Relaxed surfaces of Rh2ZrSi (Pnma)

Miller indices refer to the conventional cell with roughly a = 7.0 Å, b = 6.6 Å, c = 5.2 Å. A slab's termination, or an adsorbate's site, needn't be the most stable one. Unless it was free, the lattice is the bulk crystal's, which may come from another functional.

A (110) slab (24 Rh, 12 Si and 12 Zr atoms), relaxed in r2SCAN:
48
Lattice="5.2818 0 0 0 9.6514 0 0 0 28.1499" pbc="T T F"
Si 3.404 6.495 7.588
Rh 4.822 8.346 7.686
Rh 3.187 4.16 7.979
Zr 3.381 1.355 8.222
Rh 0.76 2.924 8.251
Zr 0.791 5.817 8.263
Si 0.762 0.588 8.421
Rh 2.191 8.286 8.568
Si 4.621 4.024 9.821
Rh 3.233 6.014 10.026
Zr 4.693 8.468 10.255
Rh 4.731 1.659 10.445
Rh 2.055 0.637 10.54
Zr 1.95 3.496 10.564
Rh 0.592 5.937 10.977
Si 2.042 7.897 10.954
Rh 4.675 3.83 12.256
Si 3.311 1.831 12.361
Rh 3.26 9.101 12.72
Zr 3.313 6.253 12.832
Rh 0.6 7.974 12.933
Zr 0.69 1.2 13.034
Rh 2.067 3.645 13.416
Si 0.664 5.611 13.42
Rh 3.215 1.408 14.734
Si 4.618 9.093 14.73
Zr 4.592 3.853 15.116
Rh 4.681 6.731 15.217
Zr 1.969 8.451 15.318
Rh 2.022 5.603 15.43
Si 1.971 3.222 15.789
Rh 0.607 1.223 15.894
Si 3.24 6.807 17.196
Rh 4.69 8.767 17.173
Zr 3.332 1.557 17.586
Rh 3.227 4.416 17.61
Rh 0.551 3.393 17.705
Zr 0.589 6.236 17.895
Rh 2.049 8.69 18.124
Si 0.66 1.029 18.329
Rh 3.09 6.418 19.582
Si 4.52 4.465 19.729
Rh 4.522 2.129 19.899
Zr 1.901 3.698 19.928
Zr 4.49 8.887 19.887
Rh 2.095 0.892 20.171
Rh 0.46 6.359 20.464
Si 1.878 8.209 20.562

A (210) slab (32 Rh, 16 Si and 16 Zr atoms), relaxed in r2SCAN:
64
Lattice="5.2818 0 0 0 15.474 0 0 0 27.5339" pbc="T T F"
Rh 4.794 10.245 7.732
Rh 2.06 9.393 7.974
Zr 3.33 15.146 8.624
Zr 4.527 7.894 8.654
Rh 3.078 5.316 8.954
Rh 4.633 12.975 9.008
Si 0.693 15.124 9.03
Si 1.867 7.385 9.131
Si 3.144 11.108 9.156
Si 4.52 3.508 9.322
Rh 0.449 5.505 9.763
Rh 1.949 13.162 9.766
Zr 0.617 10.594 10.106
Rh 4.719 1.344 10.249
Zr 1.869 3.071 10.262
Rh 3.12 8.996 10.624
Rh 2.08 0.233 10.954
Rh 0.542 7.971 11.12
Zr 3.221 6.222 11.363
Zr 4.676 14.115 11.432
Rh 3.293 11.59 11.576
Rh 4.688 3.711 11.792
Si 2.036 13.589 12.132
Si 0.586 5.788 12.16
Si 3.36 1.8 12.257
Si 4.564 9.686 12.392
Rh 2.029 3.944 12.843
Rh 0.589 11.742 12.782
Zr 0.727 1.501 13.134
Zr 1.916 9.342 13.234
Rh 4.632 7.501 13.531
Rh 3.268 15.247 13.545
Rh 2.014 6.53 13.989
Rh 0.65 14.276 14.003
Zr 3.366 12.435 14.3
Zr 4.555 4.802 14.4
Rh 3.253 2.359 14.691
Rh 4.693 10.034 14.752
Si 0.718 12.091 15.142
Si 1.922 4.503 15.277
Si 4.696 0.515 15.374
Si 3.245 8.188 15.402
Rh 0.594 2.592 15.742
Rh 1.989 10.187 15.958
Zr 0.606 7.662 16.102
Zr 2.061 0.081 16.171
Rh 4.74 13.805 16.414
Rh 3.202 6.07 16.58
Rh 2.161 12.781 16.91
Zr 3.412 3.231 17.272
Rh 0.562 4.959 17.285
Zr 4.665 11.183 17.428
Rh 4.832 0.798 17.771
Rh 3.333 8.614 17.768
Si 0.761 2.795 18.212
Si 2.138 10.669 18.378
Si 3.415 14.392 18.403
Si 4.589 6.653 18.504
Rh 0.649 8.802 18.526
Rh 2.203 0.987 18.58
Zr 1.952 6.631 18.91
Zr 0.755 13.883 18.88
Rh 3.221 12.383 19.56
Rh 0.488 11.532 19.802
